Relaxed structures: I41md NbP(001) on P63/mmc LiO(10-12)

8 cells of NbP(001) on 3 of LiO(10-12), with [110] along [10-1-1]; the film is strained by −1.4% and −1.7% in the plane and +1.5% along its normal. The learned potential PET-MAD placed the film on the substrate, for up to three pairs of terminations. DFT then relaxed up to 6 Å on each side of the interface, with the rest of the substrate held and the rest of the film rigid, and the same atoms of each slab alone.

The interface (96 Li, 40 Nb, 96 O and 40 P atoms), relaxed in r2SCAN+rVV10:
272
Lattice="0 9.2752 0 -9.3014 0 0 0 0 44.8" pbc="T T F"
O -9.299 1.157 6.874
O -6.198 1.157 6.874
O -3.098 1.157 6.874
Li -7.743 5.266 7.1
Li -4.643 5.266 7.1
Li -1.542 5.266 7.1
O -9.292 6.235 7.362
O -6.191 6.235 7.362
O -3.091 6.235 7.362
Li -7.757 7.879 7.521
Li -4.657 7.879 7.521
Li -1.556 7.879 7.521
O -6.203 9.116 7.634
O -3.103 9.116 7.634
O -0.003 9.116 7.634
Li -7.75 0.949 7.753
Li -4.65 0.949 7.753
Li -1.549 0.949 7.753
Li -9.297 2.794 7.793
Li -6.197 2.794 7.793
Li -3.096 2.794 7.793
O -9.295 4.901 8.132
O -6.194 4.901 8.132
O -3.094 4.901 8.132
O -7.747 2.675 8.958
O -4.646 2.675 8.958
O -1.546 2.675 8.958
Li -9.299 6.639 9.269
Li -6.198 6.639 9.269
Li -3.098 6.639 9.269
O -7.749 7.758 9.608
O -4.648 7.758 9.608
O -1.548 7.758 9.608
Li -6.206 9.221 9.642
Li -3.105 9.221 9.642
Li -0.005 9.221 9.642
Li -7.755 4.547 9.732
Li -4.654 4.547 9.732
Li -1.554 4.547 9.732
O -7.751 1.393 9.776
O -4.651 1.393 9.776
O -1.55 1.393 9.776
Li -6.201 2.482 10.127
Li -3.1 2.482 10.127
Li 0 2.482 10.127
O -7.749 6.489 10.455
O -4.649 6.489 10.455
O -1.548 6.489 10.455
O -9.3 4.193 11.073
O -6.199 4.193 11.073
O -3.099 4.193 11.073
Li -7.751 8.199 11.498
Li -4.651 8.199 11.498
Li -1.55 8.199 11.498
O -6.201 0.07 11.782
O -3.1 0.07 11.782
O 0 0.07 11.782
Li -7.751 1.502 11.863
Li -4.651 1.502 11.863
Li -1.55 1.502 11.863
O -6.201 2.934 11.944
O -3.1 2.934 11.944
O 0 2.934 11.944
Li -6.201 6.14 11.863
Li -3.1 6.14 11.863
Li 0 6.14 11.863
Li -7.751 4.08 12.228
Li -4.651 4.08 12.228
Li -1.55 4.08 12.228
O -6.201 8.09 12.674
O -3.1 8.09 12.674
O 0 8.09 12.674
O -7.751 5.744 13.242
O -4.651 5.744 13.242
O -1.55 5.744 13.242
Li -6.201 0.479 13.688
Li -3.1 0.479 13.688
Li 0 0.479 13.688
O -7.751 1.625 13.972
O -4.651 1.625 13.972
O -1.55 1.625 13.972
Li -6.201 3.057 14.052
Li -3.1 3.057 14.052
Li 0 3.057 14.052
O -7.751 4.489 14.133
O -4.651 4.489 14.133
O -1.55 4.489 14.133
Li -7.751 7.694 14.052
Li -4.651 7.694 14.052
Li -1.55 7.694 14.052
Li -6.201 5.635 14.417
Li -3.1 5.635 14.417
Li 0 5.635 14.417
O -7.751 0.369 14.863
O -4.651 0.369 14.863
O -1.55 0.369 14.863
O -6.201 7.299 15.431
O -3.1 7.299 15.431
O 0 7.299 15.431
Li -7.751 2.033 15.877
Li -4.651 2.033 15.877
Li -1.55 2.033 15.877
O -6.201 3.179 16.161
O -3.1 3.179 16.161
O 0 3.179 16.161
Li -7.751 4.611 16.242
Li -4.651 4.611 16.242
Li -1.55 4.611 16.242
Li -6.201 9.249 16.242
Li -3.1 9.249 16.242
Li 0 9.249 16.242
O -6.201 6.043 16.322
O -3.1 6.043 16.322
O 0 6.043 16.322
Li -7.751 7.189 16.607
Li -4.651 7.189 16.607
Li -1.55 7.189 16.607
O -6.201 1.924 17.052
O -3.1 1.924 17.052
O 0 1.924 17.052
O -7.751 8.853 17.62
O -4.651 8.853 17.62
O -1.55 8.853 17.62
Li -6.201 3.588 18.066
Li -3.1 3.588 18.066
Li 0 3.588 18.066
Li -7.751 1.528 18.431
Li -4.651 1.528 18.431
Li -1.55 1.528 18.431
O -7.751 4.734 18.35
O -4.651 4.734 18.35
O -1.55 4.734 18.35
Li -6.201 6.166 18.431
Li -3.1 6.166 18.431
Li 0 6.166 18.431
O -7.751 7.598 18.512
O -4.651 7.598 18.512
O -1.55 7.598 18.512
Li -6.201 8.744 18.796
Li -3.1 8.744 18.796
Li 0 8.744 18.796
O -7.738 3.486 19.248
O -4.651 3.469 19.186
O -1.575 3.47 19.2
O -6.256 1.036 19.831
O -3.068 0.988 19.813
O -9.225 1.128 19.86
Li -4.686 5.062 20.304
Li -1.591 5.104 20.3
Li -7.779 5.096 20.363
Li -6.029 3.018 20.502
Li -4.603 7.636 20.461
Li -7.777 7.717 20.508
Li -1.542 7.697 20.511
Li -3.123 2.982 20.66
Li -0.359 3.03 20.668
O -3.095 6.33 20.652
O -0.04 6.328 20.717
O -6.208 6.427 20.741
O -9.237 9.117 20.686
Li -4.652 1.036 20.847
O -6.172 9.086 20.755
O -3.101 9.081 20.794
Li -1.51 0.937 21.02
Li -7.683 0.994 21.227
O -3.161 4.982 21.376
O -0.046 4.988 21.454
O -6.22 5.118 21.515
O -4.744 2.588 21.694
O -1.635 2.45 22.006
Li -4.779 4.18 22.574
Li -2.897 6.245 22.656
Li -6.376 6.682 22.713
Li -3.333 2.308 22.776
Li -1.474 4.12 22.801
Li -0.237 6.407 22.781
Li -4.798 8.8 22.87
Li -7.745 4.605 23
Li -0.237 1.923 23.128
Li -5.735 2.159 23.149
O -7.556 1.643 23.247
Li -2.491 9.193 23.31
Li -7.878 9.148 23.448
O -7.963 6.429 23.666
O -3.503 7.631 23.651
O -0.618 9.216 23.658
O -4.071 0.995 24
O -9.096 3.649 23.983
O -1.611 5.754 23.976
O -6.231 8.274 24.005
O -3.688 3.651 24.131
O -6.278 3.839 24.051
Nb -7.672 2.536 25.131
Nb -2.807 6.879 25.345
Nb -5.108 0.002 25.432
Nb -7.421 7.079 25.381
Nb -0.555 0.095 25.514
Nb -3.02 2.372 25.487
Nb -5.088 4.563 25.469
Nb -0.547 4.743 25.475
P -7.498 0.221 26.373
P -0.576 2.387 26.448
P -5.283 2.304 26.521
P -7.521 4.779 26.482
P -5.12 6.924 26.451
P -0.466 7.069 26.482
P -2.838 9.21 26.489
P -2.792 4.689 26.585
Nb -4.008 1.214 28.391
Nb -8.644 1.254 28.372
Nb -1.662 3.53 28.44
Nb -6.322 3.572 28.384
Nb -8.636 5.887 28.405
Nb -3.997 5.858 28.425
Nb -6.311 8.206 28.363
Nb -1.668 8.168 28.417
P -6.328 1.236 29.38
P -1.666 1.208 29.378
P -4.004 3.536 29.39
P -8.638 3.552 29.379
P -6.324 5.898 29.382
P -1.662 5.862 29.393
P -8.631 8.22 29.37
P -4.004 8.178 29.387
Nb -7.481 0.073 31.309
Nb -2.831 0.073 31.309
Nb -5.156 2.392 31.309
Nb -0.505 2.392 31.309
Nb -7.481 4.711 31.309
Nb -2.831 4.711 31.309
Nb -5.156 7.03 31.309
Nb -0.505 7.03 31.309
P -5.155 0.074 32.281
P -0.505 0.074 32.281
P -7.481 2.393 32.281
P -2.83 2.393 32.281
P -5.155 4.712 32.281
P -0.505 4.712 32.281
P -7.481 7.031 32.281
P -2.83 7.031 32.281
Nb -6.318 1.232 34.181
Nb -1.667 1.232 34.181
Nb -8.643 3.551 34.181
Nb -3.992 3.551 34.181
Nb -6.318 5.87 34.181
Nb -1.667 5.87 34.181
Nb -8.643 8.188 34.181
Nb -3.992 8.188 34.181
P -8.644 1.232 35.17
P -3.993 1.232 35.17
P -6.318 3.55 35.17
P -1.667 3.55 35.17
P -8.644 5.869 35.17
P -3.993 5.869 35.17
P -6.318 8.188 35.17
P -1.667 8.188 35.17
Nb -5.154 0.075 37.113
Nb -0.503 0.075 37.113
Nb -7.479 2.394 37.113
Nb -2.828 2.394 37.113
Nb -5.154 4.713 37.113
Nb -0.503 4.713 37.113
Nb -7.479 7.032 37.113
Nb -2.828 7.032 37.113
P -7.481 0.076 38.037
P -2.83 0.076 38.037
P -5.156 2.394 38.037
P -0.505 2.394 38.037
P -7.481 4.713 38.037
P -2.83 4.713 38.037
P -5.156 7.032 38.037
P -0.505 7.032 38.037

The strained slab of I41md NbP(001) alone (40 Nb and 40 P atoms), relaxed in r2SCAN+rVV10:
80
Lattice="0 9.2752 0 -9.3014 0 0 0 0 25.6" pbc="T T F"
Nb -5.157 0.087 6.574
Nb -0.506 0.087 6.574
Nb -7.482 2.406 6.574
Nb -2.832 2.406 6.574
Nb -5.157 4.724 6.574
Nb -0.506 4.724 6.574
Nb -7.482 7.043 6.574
Nb -2.832 7.043 6.574
P -7.482 0.087 7.433
P -2.831 0.087 7.433
P -5.157 2.406 7.433
P -0.506 2.406 7.433
P -7.482 4.724 7.433
P -2.831 4.724 7.433
P -5.157 7.043 7.433
P -0.506 7.043 7.433
Nb -8.645 1.246 9.343
Nb -3.994 1.246 9.343
Nb -6.32 3.565 9.343
Nb -1.669 3.565 9.343
Nb -8.645 5.884 9.343
Nb -3.994 5.884 9.343
Nb -6.32 8.203 9.343
Nb -1.669 8.203 9.343
P -6.319 1.246 10.326
P -1.669 1.246 10.326
P -8.645 3.565 10.326
P -3.994 3.565 10.326
P -6.319 5.884 10.326
P -1.669 5.884 10.326
P -8.645 8.203 10.326
P -3.994 8.203 10.326
Nb -7.482 0.087 12.232
Nb -2.831 0.087 12.232
Nb -5.157 2.405 12.232
Nb -0.506 2.405 12.232
Nb -7.482 4.724 12.232
Nb -2.831 4.724 12.232
Nb -5.157 7.043 12.232
Nb -0.506 7.043 12.232
P -5.156 0.088 13.204
P -0.505 0.088 13.204
P -7.481 2.406 13.204
P -2.83 2.406 13.204
P -5.156 4.725 13.204
P -0.505 4.725 13.204
P -7.481 7.044 13.204
P -2.83 7.044 13.204
Nb -6.318 1.245 15.103
Nb -1.667 1.245 15.103
Nb -8.643 3.564 15.103
Nb -3.993 3.564 15.103
Nb -6.318 5.883 15.103
Nb -1.667 5.883 15.103
Nb -8.643 8.202 15.103
Nb -3.993 8.202 15.103
P -8.644 1.245 16.093
P -3.993 1.245 16.093
P -6.319 3.564 16.093
P -1.668 3.564 16.093
P -8.644 5.883 16.093
P -3.993 5.883 16.093
P -6.319 8.201 16.093
P -1.668 8.201 16.093
Nb -5.154 0.089 18.036
Nb -0.503 0.089 18.036
Nb -7.479 2.408 18.036
Nb -2.829 2.408 18.036
Nb -5.154 4.726 18.036
Nb -0.503 4.726 18.036
Nb -7.479 7.045 18.036
Nb -2.829 7.045 18.036
P -7.481 0.089 18.96
P -2.831 0.089 18.96
P -5.156 2.408 18.96
P -0.505 2.408 18.96
P -7.481 4.726 18.96
P -2.831 4.726 18.96
P -5.156 7.045 18.96
P -0.505 7.045 18.96

The interface (96 Li, 40 Nb, 96 O and 40 P atoms), relaxed in r2SCAN+rVV10:
272
Lattice="0 9.2752 0 -9.3014 0 0 0 0 44.8" pbc="T T F"
O -7.748 4.568 6.596
O -4.647 4.568 6.596
O -1.547 4.568 6.596
Li -6.262 2.397 6.806
Li -3.161 2.397 6.806
Li -0.061 2.397 6.806
Li -9.3 5.441 6.811
Li -6.2 5.441 6.811
Li -3.099 5.441 6.811
O -7.8 3.331 7.465
O -4.699 3.331 7.465
O -1.599 3.331 7.465
O -9.287 1.087 8.138
O -6.186 1.087 8.138
O -3.086 1.087 8.138
Li -7.752 4.983 8.517
Li -4.652 4.983 8.517
Li -1.551 4.983 8.517
O -9.298 6.206 8.679
O -6.198 6.206 8.679
O -3.097 6.206 8.679
Li -7.762 7.777 8.884
Li -4.662 7.777 8.884
Li -1.562 7.777 8.884
O -6.206 9.04 8.852
O -3.105 9.04 8.852
O -0.005 9.04 8.852
Li -9.295 2.962 9.005
Li -6.195 2.962 9.005
Li -3.094 2.962 9.005
Li -7.743 0.962 9.107
Li -4.642 0.962 9.107
Li -1.542 0.962 9.107
O -6.205 4.991 9.619
O -3.104 4.991 9.619
O -0.004 4.991 9.619
O -7.746 2.649 10.255
O -4.645 2.649 10.255
O -1.545 2.649 10.255
Li -6.202 6.637 10.629
Li -3.101 6.637 10.629
Li -0.001 6.637 10.629
O -7.75 7.772 10.916
O -4.65 7.772 10.916
O -1.55 7.772 10.916
Li -6.205 9.22 10.956
Li -3.104 9.22 10.956
Li -0.004 9.22 10.956
O -7.75 1.369 11.08
O -4.649 1.369 11.08
O -1.549 1.369 11.08
Li -7.755 4.575 11.057
Li -4.655 4.575 11.057
Li -1.554 4.575 11.057
Li -9.3 2.489 11.408
Li -6.199 2.489 11.408
Li -3.099 2.489 11.408
O -7.751 6.535 11.808
O -4.651 6.535 11.808
O -1.55 6.535 11.808
O -6.201 4.189 12.376
O -3.1 4.189 12.376
O 0 4.189 12.376
Li -7.751 8.199 12.822
Li -4.651 8.199 12.822
Li -1.55 8.199 12.822
O -6.201 0.07 13.106
O -3.1 0.07 13.106
O 0 0.07 13.106
Li -7.751 1.502 13.187
Li -4.651 1.502 13.187
Li -1.55 1.502 13.187
Li -6.201 6.14 13.187
Li -3.1 6.14 13.187
Li 0 6.14 13.187
O -6.201 2.934 13.268
O -3.1 2.934 13.268
O 0 2.934 13.268
Li -7.751 4.08 13.552
Li -4.651 4.08 13.552
Li -1.55 4.08 13.552
O -6.201 8.09 13.998
O -3.1 8.09 13.998
O 0 8.09 13.998
O -7.751 5.744 14.566
O -4.651 5.744 14.566
O -1.55 5.744 14.566
Li -6.201 0.479 15.011
Li -3.1 0.479 15.011
Li 0 0.479 15.011
O -7.751 1.625 15.295
O -4.651 1.625 15.295
O -1.55 1.625 15.295
Li -6.201 3.057 15.376
Li -3.1 3.057 15.376
Li 0 3.057 15.376
Li -7.751 7.694 15.376
Li -4.651 7.694 15.376
Li -1.55 7.694 15.376
O -7.751 4.489 15.457
O -4.651 4.489 15.457
O -1.55 4.489 15.457
Li -6.201 5.635 15.741
Li -3.1 5.635 15.741
Li 0 5.635 15.741
O -7.751 0.369 16.187
O -4.651 0.369 16.187
O -1.55 0.369 16.187
O -6.201 7.299 16.755
O -3.1 7.299 16.755
O 0 7.299 16.755
Li -7.751 2.033 17.201
Li -4.651 2.033 17.201
Li -1.55 2.033 17.201
O -6.201 3.179 17.485
O -3.1 3.179 17.485
O 0 3.179 17.485
Li -7.751 4.611 17.566
Li -4.651 4.611 17.566
Li -1.55 4.611 17.566
O -6.201 6.043 17.646
O -3.1 6.043 17.646
O 0 6.043 17.646
Li -6.201 9.249 17.566
Li -3.1 9.249 17.566
Li 0 9.249 17.566
Li -7.751 7.189 17.93
Li -4.651 7.189 17.93
Li -1.55 7.189 17.93
O -6.201 1.924 18.376
O -3.1 1.924 18.376
O 0 1.924 18.376
O -7.751 8.853 18.944
O -4.651 8.853 18.944
O -1.55 8.853 18.944
Li -9.28 3.627 19.342
Li -6.224 3.54 19.416
Li -3.048 3.578 19.378
Li -6.251 6.187 19.548
O -4.664 4.611 19.552
O -7.743 4.787 19.643
Li -4.728 1.525 19.661
O -1.514 4.759 19.694
Li -0.041 6.256 19.705
Li -1.474 1.484 19.782
Li -3.086 6.226 19.831
O -7.72 7.567 19.77
O -4.619 7.568 19.777
Li -7.698 1.466 19.902
O -1.514 7.653 19.871
Li -6.216 8.714 20.088
Li -9.204 8.67 20.329
Li -3.067 8.72 20.331
O -4.609 3.456 20.565
O -7.722 3.591 20.587
O -1.543 3.571 20.651
O -6.136 1.058 21.124
O -9.142 1.254 21.215
Li -4.832 5.165 21.215
Li -7.765 5.491 21.372
O -2.928 1.134 21.529
Li -1.578 5.503 21.534
Li -9.23 3.253 21.697
Li -5.05 7.287 21.712
O -3.342 5.978 21.793
O -0.031 6.371 21.835
Li -3.076 3.89 21.883
O -5.777 9.076 21.874
Li -4.679 1.431 22.096
O -8.883 0.106 22.151
Li -6.47 3.781 22.342
O -6.154 5.723 22.278
Li -1.229 0.888 22.417
O -2.915 0.072 22.627
O -9.224 5.162 22.724
Li -7.32 8.59 22.829
Li -2.872 7.389 22.893
Li -0.369 7.799 23.017
Li -4.395 5.651 23.29
Li -8.057 1.57 23.358
Li -7.572 5.917 23.507
Li -4.996 9.116 23.586
Li -2.847 1.923 23.677
Li -0.852 3.948 23.844
O -4.701 1.912 23.883
O -0.789 2.003 23.903
O -7.538 3.476 23.915
O -2.785 3.997 23.86
O -4.415 7.41 24.286
O -8.334 7.497 24.315
O -6.745 0.447 24.405
O -1.712 7.487 24.353
Nb -5.412 1.625 25.593
Nb -7.619 3.988 25.705
Nb -2.999 4.136 25.714
Nb -0.567 6.491 25.664
Nb -2.963 8.489 25.661
Nb -0.651 1.649 25.768
Nb -7.683 8.638 25.802
Nb -5.159 6.405 25.87
P -3.013 1.666 26.641
P -5.323 3.978 26.681
P -0.657 4.026 26.664
P -7.702 1.757 26.821
P -7.523 6.301 26.777
P -5.31 8.684 26.833
P -0.685 8.663 26.838
P -2.91 6.339 26.856
Nb -4.165 2.832 28.634
Nb -6.499 0.527 28.715
Nb -1.87 0.542 28.672
Nb -8.822 2.868 28.69
Nb -6.446 5.159 28.689
Nb -1.776 5.175 28.686
Nb -8.778 7.484 28.697
Nb -4.142 7.496 28.703
P -1.847 2.858 29.648
P -8.834 0.543 29.669
P -4.174 0.55 29.668
P -6.48 2.855 29.665
P -4.119 5.144 29.654
P -8.768 5.168 29.667
P -6.463 7.475 29.681
P -1.813 7.495 29.68
Nb -7.637 1.693 31.59
Nb -2.986 1.693 31.59
Nb -5.312 4.011 31.59
Nb -0.661 4.011 31.59
Nb -7.637 6.33 31.59
Nb -2.986 6.33 31.59
Nb -5.312 8.649 31.59
Nb -0.661 8.649 31.59
P -5.311 1.694 32.562
P -0.66 1.694 32.562
P -7.636 4.012 32.562
P -2.985 4.012 32.562
P -5.311 6.331 32.562
P -0.66 6.331 32.562
P -7.636 8.65 32.562
P -2.985 8.65 32.562
Nb -8.798 0.533 34.462
Nb -4.148 0.533 34.462
Nb -6.473 2.851 34.462
Nb -1.822 2.851 34.462
Nb -8.798 5.17 34.462
Nb -4.148 5.17 34.462
Nb -6.473 7.489 34.462
Nb -1.822 7.489 34.462
P -6.474 0.532 35.452
P -1.823 0.532 35.452
P -8.799 2.851 35.452
P -4.148 2.851 35.452
P -6.474 5.17 35.452
P -1.823 5.17 35.452
P -8.799 7.489 35.452
P -4.148 7.489 35.452
Nb -5.309 1.695 37.394
Nb -0.658 1.695 37.394
Nb -7.634 4.013 37.394
Nb -2.984 4.013 37.394
Nb -5.309 6.332 37.394
Nb -0.658 6.332 37.394
Nb -7.634 8.651 37.394
Nb -2.984 8.651 37.394
P -7.636 1.695 38.318
P -2.986 1.695 38.318
P -5.311 4.014 38.318
P -0.66 4.014 38.318
P -7.636 6.332 38.318
P -2.986 6.332 38.318
P -5.311 8.651 38.318
P -0.66 8.651 38.318
